Relaxed point defects in BSe (P63/mmc)

Each is one defect in a periodic cell, named by the atoms that it adds and removes. Nearby atoms may have rearranged, and its site needn't be the most stable one. Unless it was free, the lattice is the bulk crystal's, which may come from another functional.

One interstitial Se atom (B36Se37, charge +1, atomic moments summing to 0.7 μB), loosely relaxed in r2SCAN+rVV10:
73
Lattice="9.7105 0 0 4.8552 8.4095 0 0 0 14.3298" pbc="T T T"
Se 1.978 0.783 1.514
Se 8.022 0.971 1.722
Se 9.789 3.762 1.722
Se 4.939 0.914 1.765
Se 3.306 3.734 1.776
Se 6.514 3.751 1.809
Se 8.229 6.463 1.752
Se 11.419 6.518 1.802
Se 4.941 6.557 1.785
B 3.334 1.834 2.656
B 11.395 4.63 2.737
B 4.9 4.694 2.726
B 8.161 4.681 2.741
B 6.676 7.387 2.658
B 9.794 7.447 2.725
B 6.46 1.871 2.75
B 13.019 7.487 2.756
B 9.016 2.354 2.866
Se 10.152 0.869 3.616
B 3.338 1.857 4.373
B 11.383 4.622 4.438
B 4.897 4.701 4.434
B 6.674 7.357 4.42
B 9.787 7.446 4.435
B 6.43 1.872 4.469
B 8.931 2.282 4.488
B 8.153 4.682 4.468
B 13 7.493 4.478
Se 3.305 3.721 5.349
Se 1.871 0.884 5.408
Se 4.855 0.92 5.373
Se 6.49 3.763 5.388
Se 8.208 6.501 5.412
Se 11.393 6.496 5.389
Se 4.952 6.568 5.387
Se 9.766 3.771 5.507
Se 7.905 0.936 5.569
Se 3.224 1.854 8.956
Se 6.458 1.856 8.96
Se 9.699 1.852 8.956
Se 4.843 4.66 8.952
Se 8.078 4.657 8.956
Se 11.317 4.657 8.955
Se 6.465 7.465 8.955
Se 9.701 7.457 8.954
Se 12.936 7.462 8.956
B 1.61 0.923 9.892
B 4.845 0.917 9.889
B 8.081 0.923 9.89
B 3.228 3.728 9.887
B 6.461 3.727 9.891
B 9.7 3.725 9.888
B 4.847 6.53 9.887
B 8.085 6.528 9.889
B 11.321 6.527 9.89
B 1.61 0.922 11.6
B 4.847 0.917 11.598
B 8.082 0.923 11.598
B 3.229 3.73 11.596
B 6.462 3.728 11.599
B 9.7 3.726 11.597
B 4.846 6.529 11.596
B 8.085 6.526 11.598
B 11.322 6.528 11.599
Se 3.228 1.859 12.525
Se 6.461 1.855 12.53
Se 9.699 1.855 12.531
Se 4.843 4.662 12.534
Se 8.08 4.656 12.533
Se 11.317 4.656 12.532
Se 6.463 7.459 12.529
Se 9.701 7.457 12.533
Se 12.937 7.463 12.533

B in place of one Se atom (B37Se35, charge -1), relaxed in r2SCAN+rVV10:
72
Lattice="9.7105 0 0 4.8552 8.4095 0 0 0 14.3298" pbc="T T T"
Se 1.628 0.94 1.804
Se 4.86 0.94 1.807
Se 8.094 0.939 1.803
Se 3.241 3.743 1.806
Se 6.481 3.743 1.804
Se 9.716 3.743 1.804
Se 4.859 6.546 1.804
Se 8.096 6.546 1.807
Se 11.334 6.546 1.808
B 3.24 1.873 2.747
B 6.477 1.873 2.746
B 9.714 1.87 2.739
B 4.859 4.675 2.743
B 8.096 4.675 2.746
B 11.331 4.674 2.747
B 6.475 7.48 2.745
B 9.712 7.478 2.746
B 12.95 7.48 2.745
B 9.714 1.87 4.445
B 3.241 1.874 4.455
B 6.476 1.874 4.454
B 4.859 4.675 4.451
B 8.096 4.676 4.455
B 11.332 4.675 4.456
B 6.476 7.478 4.453
B 9.713 7.478 4.454
B 12.95 7.477 4.453
Se 1.622 0.942 5.391
Se 4.861 0.94 5.394
Se 8.1 0.941 5.39
Se 3.243 3.745 5.393
Se 6.48 3.745 5.392
Se 9.716 3.737 5.392
Se 4.86 6.545 5.391
Se 8.096 6.548 5.395
Se 11.334 6.547 5.395
Se 9.706 7.475 8.945
Se 3.193 1.874 8.956
Se 6.51 1.871 8.958
Se 8.111 4.635 8.969
Se 11.309 4.633 8.961
Se 4.856 4.675 8.953
Se 6.454 7.513 8.969
Se 12.964 7.507 8.961
B 9.697 1.86 9.601
B 4.853 0.948 9.863
B 1.471 1.031 9.871
B 8.233 1.019 9.875
B 9.716 3.564 9.871
B 3.236 3.739 9.868
B 6.479 3.736 9.87
B 8.081 6.536 9.867
B 11.336 6.535 9.864
B 4.856 6.552 9.87
B 4.852 0.938 11.571
B 8.103 0.943 11.598
B 1.597 0.951 11.596
B 3.237 3.741 11.58
B 6.472 3.739 11.582
B 9.71 3.716 11.595
B 4.855 6.544 11.583
B 8.09 6.541 11.572
B 11.326 6.54 11.572
Se 3.232 1.87 12.514
Se 6.466 1.869 12.516
Se 4.851 4.672 12.523
Se 8.089 4.673 12.515
Se 11.325 4.671 12.513
Se 6.472 7.477 12.515
Se 9.705 7.476 12.51
Se 12.94 7.471 12.516
Se 9.704 1.869 12.628

Se in place of one B atom (B35Se37, charge +1), loosely relaxed in r2SCAN+rVV10:
72
Lattice="9.7105 0 0 4.8552 8.4095 0 0 0 14.3298" pbc="T T T"
Se 2.128 0.679 1.382
Se 7.861 0.862 1.722
Se 4.935 0.914 1.767
Se 3.235 3.712 1.775
Se 6.478 3.72 1.816
Se 9.694 3.761 1.811
Se 8.145 6.437 1.792
Se 11.327 6.478 1.798
Se 4.853 6.565 1.75
B 6.517 7.492 2.64
B 3.276 1.802 2.65
B 4.845 4.675 2.71
B 9.727 7.444 2.716
B 12.919 7.445 2.722
B 6.49 1.863 2.781
B 8.087 4.618 2.795
B 11.334 4.629 2.763
Se 9.806 1.646 2.943
B 3.229 1.846 4.376
B 4.847 4.676 4.418
B 6.469 7.506 4.372
B 9.715 7.464 4.425
B 12.946 7.481 4.441
B 6.46 1.868 4.487
B 8.074 4.665 4.499
B 11.328 4.66 4.474
B 9.648 1.951 4.907
Se 3.246 3.713 5.348
Se 4.868 6.555 5.336
Se 4.829 0.925 5.362
Se 6.447 3.745 5.408
Se 11.337 6.544 5.381
Se 8.072 6.572 5.357
Se 1.659 0.919 5.461
Se 8.015 0.902 5.526
Se 9.701 3.856 5.559
Se 3.228 1.847 8.957
Se 6.46 1.849 8.958
Se 9.701 1.844 8.96
Se 8.079 4.648 8.958
Se 11.32 4.648 8.957
Se 4.843 4.653 8.952
Se 9.699 7.449 8.953
Se 6.462 7.453 8.958
Se 12.932 7.452 8.958
B 1.614 0.913 9.892
B 4.847 0.909 9.889
B 8.081 0.914 9.89
B 3.231 3.72 9.889
B 6.462 3.72 9.891
B 9.702 3.717 9.89
B 4.844 6.521 9.89
B 8.083 6.519 9.891
B 11.318 6.519 9.892
B 1.614 0.913 11.601
B 4.849 0.909 11.598
B 8.083 0.914 11.599
B 3.232 3.721 11.597
B 6.463 3.72 11.6
B 9.702 3.714 11.598
B 4.844 6.519 11.597
B 8.085 6.517 11.6
B 11.316 6.518 11.601
Se 6.463 1.847 12.53
Se 9.701 1.843 12.535
Se 3.233 1.852 12.524
Se 8.083 4.645 12.534
Se 11.317 4.646 12.534
Se 4.844 4.653 12.537
Se 6.46 7.447 12.528
Se 9.698 7.45 12.538
Se 12.933 7.454 12.533

Se in place of one B atom (B35Se37, charge -1), loosely relaxed in r2SCAN+rVV10:
72
Lattice="9.7105 0 0 4.8552 8.4095 0 0 0 14.3298" pbc="T T T"
Se 7.65 0.719 1.291
Se 9.715 4 1.485
Se 6.479 3.736 1.748
Se 1.65 0.967 1.844
Se 4.753 0.956 1.794
Se 3.221 3.737 1.811
Se 11.333 6.476 1.801
Se 4.857 6.603 1.786
Se 8.059 6.561 1.793
B 6.468 1.813 2.587
B 8.157 4.637 2.639
B 12.892 7.556 2.623
B 11.252 4.646 2.692
B 4.858 4.695 2.677
B 6.494 7.512 2.746
B 9.702 7.46 2.679
B 3.197 1.88 2.789
Se 9.523 1.561 3.154
B 6.536 1.854 4.328
B 8.148 4.629 4.365
B 4.873 4.696 4.38
B 11.318 4.65 4.406
B 9.721 7.468 4.391
B 12.964 7.558 4.351
B 3.258 1.876 4.491
B 6.497 7.494 4.456
B 9.856 1.849 5.014
Se 4.923 0.937 5.323
Se 6.502 3.729 5.272
Se 8.123 6.505 5.339
Se 4.852 6.572 5.316
Se 11.349 6.551 5.31
Se 3.262 3.77 5.355
Se 8.046 0.92 5.536
Se 9.747 3.847 5.538
Se 1.805 0.85 5.628
Se 3.243 1.872 8.963
Se 6.473 1.871 8.964
Se 9.712 1.87 8.966
Se 4.858 4.674 8.95
Se 8.094 4.675 8.96
Se 11.335 4.673 8.963
Se 6.478 7.472 8.959
Se 9.714 7.476 8.958
Se 12.951 7.475 8.961
B 1.626 0.935 9.896
B 4.86 0.934 9.903
B 8.094 0.936 9.902
B 3.247 3.742 9.9
B 6.476 3.746 9.895
B 9.716 3.745 9.902
B 4.863 6.541 9.896
B 8.1 6.545 9.903
B 11.333 6.544 9.901
B 1.622 0.939 11.602
B 4.859 0.934 11.61
B 8.095 0.938 11.612
B 3.244 3.743 11.605
B 6.477 3.744 11.598
B 9.716 3.742 11.611
B 4.861 6.543 11.601
B 8.102 6.545 11.611
B 11.334 6.542 11.61
Se 3.236 1.87 12.542
Se 6.47 1.88 12.537
Se 9.714 1.869 12.547
Se 4.859 4.675 12.542
Se 8.09 4.674 12.545
Se 11.337 4.671 12.546
Se 6.477 7.479 12.541
Se 12.955 7.47 12.539
Se 9.717 7.476 12.558

Se in place of one B atom (B35Se37, charge -3), loosely relaxed in r2SCAN+rVV10:
72
Lattice="9.7105 0 0 4.8552 8.4095 0 0 0 14.3298" pbc="T T T"
Se 7.786 0.72 1.338
Se 1.913 0.742 1.371
Se 9.725 3.994 1.398
Se 4.85 0.936 1.772
Se 3.215 3.682 1.762
Se 6.511 3.675 1.763
Se 4.856 6.548 1.756
Se 8.066 6.478 1.776
Se 11.357 6.47 1.774
B 3.168 1.762 2.629
B 6.556 1.76 2.624
B 4.861 4.637 2.633
B 8.181 4.592 2.63
B 11.245 4.601 2.633
B 9.707 7.431 2.628
B 6.488 7.532 2.621
B 12.93 7.537 2.62
Se 9.65 1.753 3.201
B 3.172 1.796 4.349
B 6.562 1.79 4.346
B 4.861 4.636 4.332
B 8.151 4.587 4.35
B 9.71 7.433 4.346
B 6.466 7.514 4.344
B 12.961 7.529 4.342
B 11.278 4.59 4.352
B 9.706 1.825 5.051
Se 4.859 6.528 5.248
Se 4.858 0.9 5.264
Se 3.232 3.689 5.253
Se 6.493 3.687 5.252
Se 8.09 6.498 5.265
Se 11.335 6.499 5.265
Se 1.755 0.821 5.594
Se 7.961 0.817 5.615
Se 9.716 3.841 5.583
Se 3.238 1.865 9.018
Se 6.467 1.865 9.015
Se 9.708 1.867 9.023
Se 4.853 4.67 8.992
Se 8.095 4.674 9.012
Se 11.324 4.674 9.012
Se 6.476 7.473 9.014
Se 9.708 7.471 9.011
Se 12.942 7.472 9.013
B 6.469 3.742 9.949
B 4.86 6.534 9.949
B 1.621 0.933 9.966
B 4.856 0.931 9.967
B 8.085 0.931 9.964
B 3.245 3.743 9.951
B 9.71 3.743 9.965
B 8.09 6.542 9.967
B 11.327 6.543 9.966
B 3.248 3.743 11.648
B 6.466 3.741 11.644
B 4.857 6.533 11.643
B 1.618 0.936 11.674
B 4.857 0.931 11.675
B 8.086 0.931 11.669
B 9.71 3.74 11.674
B 8.091 6.542 11.673
B 11.329 6.541 11.673
Se 3.236 1.875 12.608
Se 6.467 1.876 12.604
Se 9.706 1.867 12.615
Se 4.853 4.67 12.587
Se 8.083 4.672 12.607
Se 11.333 4.667 12.608
Se 6.465 7.467 12.604
Se 9.711 7.47 12.636
Se 12.952 7.462 12.6

Se in place of one B atom (B35Se37, charge -2, atomic moments summing to 0.6 μB), loosely relaxed in r2SCAN+rVV10:
72
Lattice="9.7105 0 0 4.8552 8.4095 0 0 0 14.3298" pbc="T T T"
Se 7.702 0.718 1.3
Se 9.725 4.009 1.472
Se 1.781 0.868 1.601
Se 4.801 0.968 1.804
Se 3.218 3.727 1.801
Se 6.504 3.719 1.775
Se 8.063 6.536 1.793
Se 11.339 6.482 1.804
Se 4.855 6.59 1.785
B 6.525 1.794 2.619
B 12.911 7.568 2.63
B 3.183 1.833 2.716
B 8.172 4.638 2.652
B 11.252 4.639 2.685
B 4.862 4.681 2.667
B 6.485 7.546 2.692
B 9.7 7.464 2.666
Se 9.493 1.69 3.197
B 6.562 1.833 4.351
B 3.212 1.857 4.427
B 8.149 4.633 4.375
B 11.3 4.642 4.401
B 4.87 4.683 4.368
B 6.474 7.528 4.406
B 9.711 7.471 4.382
B 12.965 7.573 4.357
B 9.76 1.865 5.049
Se 4.878 0.938 5.305
Se 3.251 3.748 5.318
Se 6.501 3.724 5.273
Se 8.098 6.529 5.313
Se 11.338 6.543 5.3
Se 4.854 6.569 5.29
Se 1.768 0.865 5.606
Se 8.003 0.884 5.61
Se 9.729 3.872 5.579
Se 3.243 1.873 8.967
Se 6.474 1.871 8.969
Se 9.714 1.871 8.974
Se 4.86 4.673 8.956
Se 8.096 4.676 8.971
Se 11.334 4.676 8.97
Se 6.481 7.475 8.966
Se 9.714 7.477 8.964
Se 12.952 7.476 8.969
B 1.628 0.937 9.909
B 4.86 0.937 9.913
B 8.094 0.937 9.913
B 3.248 3.743 9.908
B 6.476 3.745 9.906
B 9.717 3.746 9.914
B 4.865 6.541 9.904
B 8.101 6.547 9.915
B 11.333 6.546 9.913
B 1.625 0.939 11.617
B 4.861 0.937 11.62
B 8.096 0.938 11.622
B 3.248 3.745 11.611
B 6.476 3.746 11.607
B 9.717 3.745 11.623
B 4.863 6.542 11.606
B 8.102 6.546 11.623
B 11.335 6.545 11.621
Se 3.241 1.875 12.555
Se 6.472 1.881 12.551
Se 9.714 1.871 12.56
Se 4.86 4.676 12.552
Se 8.092 4.675 12.562
Se 11.338 4.674 12.56
Se 6.476 7.476 12.555
Se 9.718 7.477 12.574
Se 12.958 7.469 12.551

One B vacancy (B75Se76, charge -2, atomic moments summing to 0.5 μB), relaxed in r2SCAN+rVV10:
151
Lattice="11.3289 8.4095 0 -1.6184 14.0158 0 3.2368 0 14.3298" pbc="T T T"
Se 0.005 3.792 1.721
Se 9.672 9.32 1.719
Se 0.051 14.926 1.724
Se 3.219 3.729 1.764
Se 4.853 6.536 1.762
Se 8.087 6.522 1.765
Se 1.638 6.561 1.765
Se 3.243 9.345 1.773
Se 0.003 9.36 1.766
Se 6.453 9.356 1.765
Se 1.631 12.126 1.768
Se 4.871 12.149 1.764
Se 8.12 12.138 1.759
Se 3.264 14.957 1.767
Se 6.5 14.957 1.768
Se 9.705 14.976 1.763
Se 4.852 17.736 1.768
Se 8.085 17.775 1.766
Se 9.713 20.585 1.762
B 1.57 4.664 2.667
B 4.841 4.657 2.685
B 0.008 7.484 2.684
B 3.242 7.487 2.695
B 6.477 7.478 2.682
B 9.698 7.53 2.665
B 8.135 10.24 2.663
B 1.638 10.278 2.697
B 4.854 10.278 2.697
B 0.024 13.136 2.667
B 3.247 13.084 2.685
B 6.51 13.075 2.683
B 9.771 13.076 2.663
B 1.589 15.847 2.669
B 4.874 15.866 2.695
B 8.116 15.912 2.693
B 6.455 18.692 2.695
B 9.713 18.72 2.685
B 3.238 1.867 4.38
B 1.617 4.675 4.378
B 4.855 4.669 4.394
B 3.247 7.481 4.403
B 6.478 7.479 4.392
B 9.714 7.487 4.377
B 1.628 10.278 4.405
B 4.859 10.283 4.404
B 8.106 10.275 4.375
B 0.009 13.091 4.378
B 3.248 13.085 4.395
B 6.493 13.083 4.392
B 9.725 13.085 4.374
B 4.87 15.881 4.403
B 8.103 15.899 4.401
B 11.336 15.893 4.395
B 6.471 18.692 4.402
B 9.715 18.702 4.394
B 11.336 10.283 4.632
Se 3.234 3.739 5.321
Se 1.623 6.544 5.332
Se 4.861 6.54 5.335
Se 8.094 6.548 5.333
Se 3.242 9.346 5.349
Se 6.48 9.347 5.332
Se 8.107 12.145 5.317
Se 1.624 12.152 5.332
Se 4.867 12.154 5.335
Se 3.241 14.955 5.334
Se 6.487 14.951 5.339
Se 9.717 14.953 5.331
Se 4.855 17.753 5.34
Se 8.095 17.765 5.339
Se 11.329 17.761 5.336
Se 9.715 20.569 5.32
Se 1.648 0.922 5.374
Se 9.689 9.332 5.372
Se 11.333 12.183 5.372
Se 8.091 4.673 8.948
Se 6.472 7.476 8.948
Se 9.713 7.475 8.95
Se 8.093 10.28 8.949
Se 9.71 13.082 8.948
Se 3.238 1.87 8.96
Se 1.622 4.669 8.953
Se 4.855 4.67 8.954
Se 3.236 7.474 8.951
Se 1.618 10.28 8.951
Se 4.853 10.282 8.951
Se 11.332 10.278 8.951
Se 3.236 13.088 8.956
Se 6.472 13.083 8.953
Se 4.852 15.884 8.958
Se 8.089 15.886 8.952
Se 11.328 15.885 8.951
Se 9.711 18.69 8.951
Se 11.329 21.494 8.954
B 3.235 3.737 9.902
B 6.472 3.738 9.893
B 1.615 6.538 9.891
B 4.853 6.539 9.891
B 8.09 6.542 9.887
B 3.234 9.343 9.889
B 6.471 9.345 9.887
B 9.71 9.344 9.889
B 12.946 9.345 9.9
B 1.615 12.149 9.893
B 4.85 12.15 9.894
B 8.089 12.148 9.89
B 11.326 12.148 9.889
B 3.233 14.952 9.905
B 6.469 14.951 9.895
B 9.707 14.95 9.889
B 8.09 17.755 9.89
B 11.326 17.753 9.889
B 9.71 20.558 9.893
B 3.235 3.735 11.612
B 6.471 3.738 11.601
B 4.853 6.537 11.6
B 8.093 6.543 11.596
B 11.33 6.543 11.602
B 3.234 9.342 11.598
B 6.471 9.344 11.595
B 9.712 9.346 11.599
B 12.947 9.346 11.61
B 1.615 12.15 11.601
B 4.848 12.15 11.603
B 8.087 12.149 11.598
B 11.327 12.147 11.598
B 12.945 14.946 11.6
B 3.231 14.952 11.615
B 6.467 14.952 11.604
B 9.706 14.951 11.597
B 8.09 17.756 11.599
B 11.327 17.753 11.598
Se 4.858 4.674 12.546
Se 8.093 4.676 12.536
Se 3.237 7.475 12.537
Se 6.476 7.476 12.534
Se 9.711 7.477 12.539
Se 4.856 10.277 12.535
Se 8.091 10.279 12.533
Se 11.327 10.282 12.544
Se 3.234 13.079 12.549
Se 6.471 13.082 12.541
Se 9.708 13.083 12.535
Se 12.944 13.081 12.545
Se 4.857 15.889 12.549
Se 8.091 15.887 12.537
Se 11.329 15.884 12.535
Se 9.712 18.688 12.537
Se 12.948 18.688 12.535
Se 11.329 21.491 12.547
Se 3.236 1.87 12.56

One B vacancy (B75Se76, charge -1), relaxed in r2SCAN+rVV10:
151
Lattice="11.3289 8.4095 0 -1.6184 14.0158 0 3.2368 0 14.3298" pbc="T T T"
Se 9.586 9.293 1.583
Se 0.153 14.889 1.579
Se 8.071 6.498 1.704
Se 6.424 9.354 1.727
Se 1.652 12.094 1.711
Se 4.878 12.142 1.75
Se 3.309 14.958 1.726
Se 9.72 20.556 1.668
Se 3.204 3.751 1.808
Se 1.578 6.454 1.848
Se 4.839 6.524 1.768
Se 0.005 9.308 1.773
Se 3.213 9.3 1.772
Se 8.145 12.169 1.807
Se 6.519 14.947 1.78
Se 9.777 14.867 1.849
Se 4.85 17.735 1.766
Se 8.108 17.723 1.757
Se 11.34 11.741 2.383
B 9.694 7.508 2.552
B 8.085 10.246 2.609
B 0.037 13.111 2.557
B 3.251 13.083 2.649
B 1.65 15.846 2.612
B 4.853 4.662 2.705
B 3.228 7.44 2.723
B 6.474 7.478 2.653
B 1.627 10.265 2.687
B 4.836 10.262 2.68
B 6.499 13.076 2.705
B 4.894 15.872 2.695
B 8.136 15.861 2.724
B 6.468 18.682 2.671
B 9.72 18.708 2.655
B 0.014 7.462 2.765
B 1.606 4.616 2.878
B 9.75 13.029 2.875
B 3.274 1.895 4.324
B 9.738 7.532 4.258
B 8.078 10.307 4.321
B 11.342 10.628 4.316
B -0.008 13.137 4.261
B 4.877 4.691 4.415
B 3.252 7.497 4.432
B 6.489 7.498 4.363
B 1.617 10.308 4.394
B 4.856 10.295 4.387
B 3.24 13.099 4.359
B 6.473 13.098 4.415
B 4.876 15.902 4.403
B 8.104 15.916 4.433
B 6.493 18.726 4.38
B 9.718 18.732 4.364
B 11.34 15.913 4.474
B 1.667 4.74 4.577
B 9.687 13.15 4.575
Se 1.568 1.053 5.126
Se 9.779 9.462 5.12
Se 9.717 20.632 5.24
Se 4.888 6.566 5.341
Se 8.135 6.618 5.284
Se 3.244 9.382 5.344
Se 6.492 9.36 5.304
Se 1.59 12.219 5.285
Se 4.839 12.165 5.325
Se 3.234 14.961 5.312
Se 4.888 17.784 5.338
Se 8.101 17.809 5.325
Se 11.324 17.813 5.35
Se 3.296 3.73 5.386
Se 1.654 6.618 5.444
Se 8.054 12.141 5.381
Se 6.477 14.968 5.358
Se 9.695 15.029 5.443
Se 11.338 12.267 5.558
Se 3.237 1.868 8.948
Se 1.623 4.673 8.947
Se 4.857 4.673 8.945
Se 8.094 4.675 8.942
Se 3.239 7.475 8.945
Se 6.473 7.476 8.942
Se 9.711 7.477 8.94
Se 1.62 10.28 8.94
Se 4.856 10.28 8.94
Se 8.095 10.278 8.941
Se 11.331 10.276 8.945
Se 3.237 13.085 8.945
Se 6.474 13.083 8.944
Se 9.711 13.083 8.944
Se 4.855 15.886 8.949
Se 8.093 15.889 8.945
Se 11.331 15.886 8.944
Se 9.712 18.69 8.942
Se 11.329 21.495 8.944
B 3.238 3.737 9.885
B 6.474 3.741 9.883
B 1.619 6.541 9.884
B 4.855 6.541 9.885
B 8.091 6.544 9.881
B 3.237 9.344 9.88
B 6.472 9.344 9.879
B 9.71 9.344 9.883
B 12.946 9.345 9.891
B 1.617 12.148 9.881
B 4.853 12.148 9.883
B 8.09 12.147 9.881
B 11.329 12.147 9.881
B 3.236 14.951 9.891
B 6.474 14.952 9.884
B 9.71 14.952 9.882
B 8.092 17.757 9.882
B 11.329 17.755 9.88
B 9.709 20.559 9.882
B 3.237 3.733 11.593
B 6.475 3.737 11.592
B 4.855 6.539 11.594
B 8.093 6.543 11.59
B 11.33 6.544 11.592
B 3.236 9.344 11.589
B 6.471 9.344 11.589
B 9.71 9.345 11.592
B 12.946 9.345 11.601
B 1.616 12.149 11.589
B 4.851 12.148 11.592
B 8.088 12.148 11.59
B 11.327 12.145 11.59
B 12.948 14.948 11.594
B 3.236 14.951 11.601
B 6.473 14.952 11.593
B 9.71 14.951 11.591
B 8.092 17.756 11.591
B 11.33 17.754 11.59
Se 3.237 1.87 12.542
Se 4.855 4.67 12.532
Se 8.094 4.676 12.528
Se 3.239 7.475 12.53
Se 6.475 7.476 12.529
Se 9.711 7.476 12.531
Se 4.855 10.277 12.527
Se 8.09 10.278 12.526
Se 11.325 10.282 12.533
Se 3.235 13.079 12.534
Se 6.473 13.082 12.53
Se 9.71 13.082 12.527
Se 12.95 13.078 12.531
Se 4.861 15.889 12.534
Se 8.095 15.887 12.528
Se 11.332 15.884 12.528
Se 9.714 18.688 12.528
Se 12.95 18.687 12.526
Se 11.33 21.489 12.535
